Relaxed structures from a DFT study of atomic F adsorbed on bare NiSi(010), in the setting Pnma, whose b is the shortest axis

They can include metastable forms and reference structures, such as a clean host or a free molecule. Learned potentials proposed many of the starting structures, and made any amorphous part.

A slab (FNi40Si40), relaxed in r2SCAN+rVV10 with the first 32 atoms held:
81
Lattice="10.1792 0 0 0 11.0949 0 0 0 24" pbc="T T F"
Si 4.181 0.468 5
Si 9.271 0.468 5
Si 1.636 2.305 5
Si 6.726 2.305 5
Ni 5.048 3.819 5
Ni 10.138 3.819 5
Ni 2.503 4.502 5
Ni 7.593 4.502 5
Si 4.181 6.016 5
Si 9.271 6.016 5
Si 1.636 7.853 5
Si 6.726 7.853 5
Ni 5.048 9.367 5
Ni 10.138 9.367 5
Ni 2.503 10.049 5
Ni 7.593 10.049 5
Ni 2.586 1.046 6.674
Ni 7.676 1.046 6.674
Ni 0.041 1.728 6.674
Ni 5.131 1.728 6.674
Si 3.453 3.242 6.674
Si 8.543 3.242 6.674
Si 0.908 5.079 6.674
Si 5.998 5.079 6.674
Ni 2.586 6.593 6.674
Ni 7.676 6.593 6.674
Ni 0.041 7.276 6.674
Ni 5.131 7.276 6.674
Si 3.453 8.79 6.674
Si 8.543 8.79 6.674
Si 0.908 10.627 6.674
Si 5.998 10.627 6.674
Si 4.183 0.301 8.202
Si 9.266 0.312 8.199
Si 1.631 2.474 8.192
Si 6.727 2.466 8.201
Ni 5.019 3.913 8.353
Ni 10.103 3.92 8.352
Ni 2.485 4.594 8.368
Ni 7.576 4.595 8.367
Si 4.173 6.107 8.414
Si 9.261 6.123 8.437
Si 1.614 7.759 8.409
Si 6.709 7.753 8.422
Ni 5.026 9.271 8.38
Ni 10.118 9.276 8.379
Ni 2.472 9.942 8.383
Ni 7.559 9.954 8.352
Ni 2.586 1.072 9.619
Ni 7.674 1.066 9.644
Ni 0.035 1.723 9.636
Ni 5.131 1.712 9.641
Si 3.429 3.163 9.917
Si 8.512 3.174 9.922
Si 0.88 10.723 9.907
Si 5.974 10.704 9.918
Si 0.935 5.005 10.162
Si 6.045 4.994 10.167
Ni 2.546 6.628 10.178
Ni 7.636 6.642 10.238
Ni 5.084 7.219 10.238
Si 3.446 8.831 10.199
Si 8.578 8.849 10.16
Ni 0.015 7.221 10.283
Ni 5.016 3.378 11.524
Ni 10.1 3.39 11.525
Ni 2.449 10.483 11.492
Ni 7.571 10.472 11.507
Si 4.256 0.852 11.585
Si 9.366 0.864 11.598
Si 1.72 1.9 11.587
Si 6.826 1.915 11.602
Ni 2.422 4.129 11.604
Ni 7.527 4.143 11.624
Si 4.125 5.544 11.588
Si 9.23 5.574 11.647
Si 6.673 8.306 11.612
Ni 4.964 9.72 11.592
Ni 10.069 9.728 11.581
Si 1.583 8.243 11.736
F 1.925 7.645 13.189

A slab (FNi40Si40), relaxed in rev-vdW-DF2 with the first 32 atoms held:
81
Lattice="10.2708 0 0 0 11.1947 0 0 0 24.216" pbc="T T F"
Si 4.219 0.472 5.045
Si 9.354 0.472 5.045
Si 1.651 2.326 5.045
Si 6.787 2.326 5.045
Ni 5.093 3.853 5.045
Ni 10.229 3.853 5.045
Ni 2.526 4.543 5.045
Ni 7.661 4.543 5.045
Si 4.219 6.07 5.045
Si 9.354 6.07 5.045
Si 1.651 7.924 5.045
Si 6.787 7.924 5.045
Ni 5.093 9.451 5.045
Ni 10.229 9.451 5.045
Ni 2.526 10.139 5.045
Ni 7.661 10.139 5.045
Ni 2.609 1.055 6.734
Ni 7.745 1.055 6.734
Ni 0.041 1.744 6.734
Ni 5.177 1.744 6.734
Si 3.484 3.271 6.734
Si 8.62 3.271 6.734
Si 0.916 5.125 6.734
Si 6.052 5.125 6.734
Ni 2.609 6.652 6.734
Ni 7.745 6.652 6.734
Ni 0.041 7.341 6.734
Ni 5.177 7.341 6.734
Si 3.484 8.869 6.734
Si 8.62 8.869 6.734
Si 0.916 10.723 6.734
Si 6.052 10.723 6.734
Si 4.21 5.915 8.283
Si 9.338 5.927 8.281
Si 1.637 8.079 8.274
Si 6.778 8.071 8.283
Ni 5.069 3.764 8.45
Ni 2.494 4.436 8.449
Ni 7.627 4.448 8.422
Ni 5.064 9.544 8.424
Ni 10.195 9.55 8.421
Ni 2.504 10.225 8.438
Ni 7.64 10.228 8.438
Si 4.194 0.563 8.482
Si 9.33 0.577 8.505
Si 1.612 2.234 8.476
Si 6.755 2.229 8.489
Ni 10.205 3.769 8.451
Ni 2.607 6.684 9.73
Ni 0.033 7.33 9.746
Ni 7.74 6.68 9.757
Ni 5.174 7.318 9.751
Si 0.899 5.215 9.987
Si 6.04 5.194 10.001
Si 3.47 8.796 9.997
Si 8.601 8.811 10.002
Si 8.652 3.327 10.238
Si 6.093 10.645 10.243
Si 0.944 10.65 10.241
Ni 2.563 1.091 10.253
Ni 7.702 1.101 10.309
Ni 5.126 1.693 10.308
Si 3.478 3.314 10.276
Ni 0.012 1.692 10.355
Ni 7.639 4.934 11.609
Ni 2.469 4.958 11.6
Ni 5.059 9.044 11.624
Ni 10.191 9.049 11.627
Si 4.158 0.034 11.697
Si 6.732 2.747 11.724
Ni 5.017 4.182 11.679
Ni 10.165 4.196 11.667
Si 4.301 6.414 11.702
Si 9.449 6.426 11.713
Si 1.735 7.554 11.705
Si 6.887 7.58 11.716
Ni 2.451 9.786 11.691
Ni 7.6 9.812 11.705
Si 9.312 0.059 11.753
Si 1.593 2.702 11.828
F 1.937 2.096 13.298

A slab (FNi40Si40), relaxed in vdW-DF2 with the first 32 atoms held:
81
Lattice="10.5823 0 0 0 11.5342 0 0 0 24.9504" pbc="T T F"
Si 4.347 0.486 5.198
Si 9.638 0.486 5.198
Si 1.701 2.396 5.198
Si 6.992 2.396 5.198
Ni 5.248 3.97 5.198
Ni 10.54 3.97 5.198
Ni 2.602 4.68 5.198
Ni 7.894 4.68 5.198
Si 4.347 6.254 5.198
Si 9.638 6.254 5.198
Si 1.701 8.164 5.198
Si 6.992 8.164 5.198
Ni 5.248 9.738 5.198
Ni 10.54 9.738 5.198
Ni 2.602 10.447 5.198
Ni 7.894 10.447 5.198
Ni 2.688 1.087 6.938
Ni 7.98 1.087 6.938
Ni 0.043 1.796 6.938
Ni 5.334 1.796 6.938
Si 3.59 3.37 6.938
Si 8.881 3.37 6.938
Si 0.944 5.28 6.938
Si 6.236 5.28 6.938
Ni 2.688 6.854 6.938
Ni 7.98 6.854 6.938
Ni 0.043 7.564 6.938
Ni 5.334 7.564 6.938
Si 3.59 9.138 6.938
Si 8.881 9.138 6.938
Si 0.944 11.048 6.938
Si 6.236 11.048 6.938
Si 4.311 0.471 8.649
Si 6.96 2.408 8.646
Si 4.312 6.215 8.637
Si 9.596 6.23 8.632
Si 1.665 8.204 8.629
Si 6.959 8.201 8.631
Si 9.617 0.488 8.68
Si 1.654 2.401 8.655
Ni 5.253 3.987 8.656
Ni 10.543 3.99 8.674
Ni 2.605 4.629 8.705
Ni 7.894 4.644 8.651
Ni 5.251 9.772 8.661
Ni 10.541 9.782 8.663
Ni 2.605 10.428 8.664
Ni 7.898 10.434 8.655
Ni 2.655 6.912 10.34
Ni 7.943 6.912 10.342
Ni 5.306 7.508 10.346
Ni 10.581 7.544 10.332
Ni 2.651 1.138 10.395
Ni 7.949 1.135 10.391
Ni 5.316 1.738 10.385
Si 3.627 3.298 10.428
Si 8.893 3.317 10.395
Si 6.26 5.325 10.372
Si 0.926 5.377 10.355
Si 3.613 9.079 10.374
Si 8.883 9.105 10.377
Si 0.964 11.083 10.414
Si 6.274 11.076 10.404
Ni 0.02 1.733 10.499
Ni 2.556 4.701 11.824
Ni 5.236 4.017 11.918
Ni 10.485 4.065 11.88
Ni 7.881 4.682 11.9
Ni 5.24 9.716 11.909
Ni 10.5 9.741 11.922
Ni 2.584 10.381 11.905
Ni 7.862 10.388 11.946
Si 4.338 0.304 12.009
Si 4.323 6.151 12.04
Si 1.672 8.258 12.049
Si 9.584 0.341 12.103
Si 6.982 2.538 12.078
Si 1.642 2.573 12.096
Si 9.609 6.204 12.077
Si 6.991 8.236 12.073
F 1.88 1.892 13.576

A slab (FNi40Si40), relaxed in RPBE with the first 32 atoms held:
81
Lattice="10.3644 0 0 0 11.2968 0 0 0 24.4368" pbc="T T F"
Si 4.257 0.476 5.091
Si 9.44 0.476 5.091
Si 1.666 2.347 5.091
Si 6.848 2.347 5.091
Ni 5.14 3.889 5.091
Ni 10.322 3.889 5.091
Ni 2.549 4.584 5.091
Ni 7.731 4.584 5.091
Si 4.257 6.125 5.091
Si 9.44 6.125 5.091
Si 1.666 7.996 5.091
Si 6.848 7.996 5.091
Ni 5.14 9.537 5.091
Ni 10.322 9.537 5.091
Ni 2.549 10.232 5.091
Ni 7.731 10.232 5.091
Ni 2.633 1.065 6.795
Ni 7.816 1.065 6.795
Ni 0.042 1.759 6.795
Ni 5.224 1.759 6.795
Si 3.516 3.301 6.795
Si 8.699 3.301 6.795
Si 0.924 5.171 6.795
Si 6.107 5.171 6.795
Ni 2.633 6.713 6.795
Ni 7.816 6.713 6.795
Ni 0.042 7.408 6.795
Ni 5.224 7.408 6.795
Si 3.516 8.95 6.795
Si 8.699 8.95 6.795
Si 0.924 10.82 6.795
Si 6.107 10.82 6.795
Si 4.253 5.928 8.329
Si 9.432 5.938 8.326
Si 1.659 8.191 8.322
Si 6.846 8.187 8.328
Ni 5.113 3.773 8.541
Ni 10.297 3.778 8.535
Ni 2.508 4.454 8.534
Ni 7.691 4.466 8.51
Ni 5.103 9.654 8.511
Ni 10.282 9.658 8.507
Ni 2.525 10.343 8.526
Ni 7.71 10.346 8.525
Si 4.243 0.588 8.57
Si 9.429 0.603 8.595
Si 1.641 2.233 8.567
Si 6.829 2.23 8.578
Ni 2.626 6.741 9.747
Ni 7.806 6.739 9.765
Ni 0.029 7.395 9.76
Ni 5.215 7.387 9.761
Si 0.894 5.271 10.068
Si 6.077 5.259 10.078
Si 3.483 8.861 10.077
Si 8.663 8.873 10.08
Ni 2.584 1.108 10.387
Ni 7.77 1.121 10.439
Ni 5.167 1.699 10.437
Si 3.504 3.354 10.397
Si 8.749 3.372 10.361
Si 0.963 10.733 10.36
Si 6.165 10.726 10.365
Ni 0.012 1.699 10.488
Ni 7.707 5.05 11.701
Ni 2.49 5.063 11.7
Ni 5.106 9.054 11.717
Ni 10.283 9.064 11.72
Si 6.784 2.842 11.78
Ni 5.051 4.282 11.8
Ni 10.258 4.29 11.799
Si 4.344 6.544 11.767
Si 9.545 6.55 11.779
Si 1.756 7.552 11.775
Si 6.956 7.569 11.784
Ni 2.466 9.81 11.823
Ni 7.664 9.828 11.837
Si 4.19 11.259 11.758
Si 9.389 11.289 11.821
Si 1.606 2.77 11.949
F 1.941 2.201 13.45
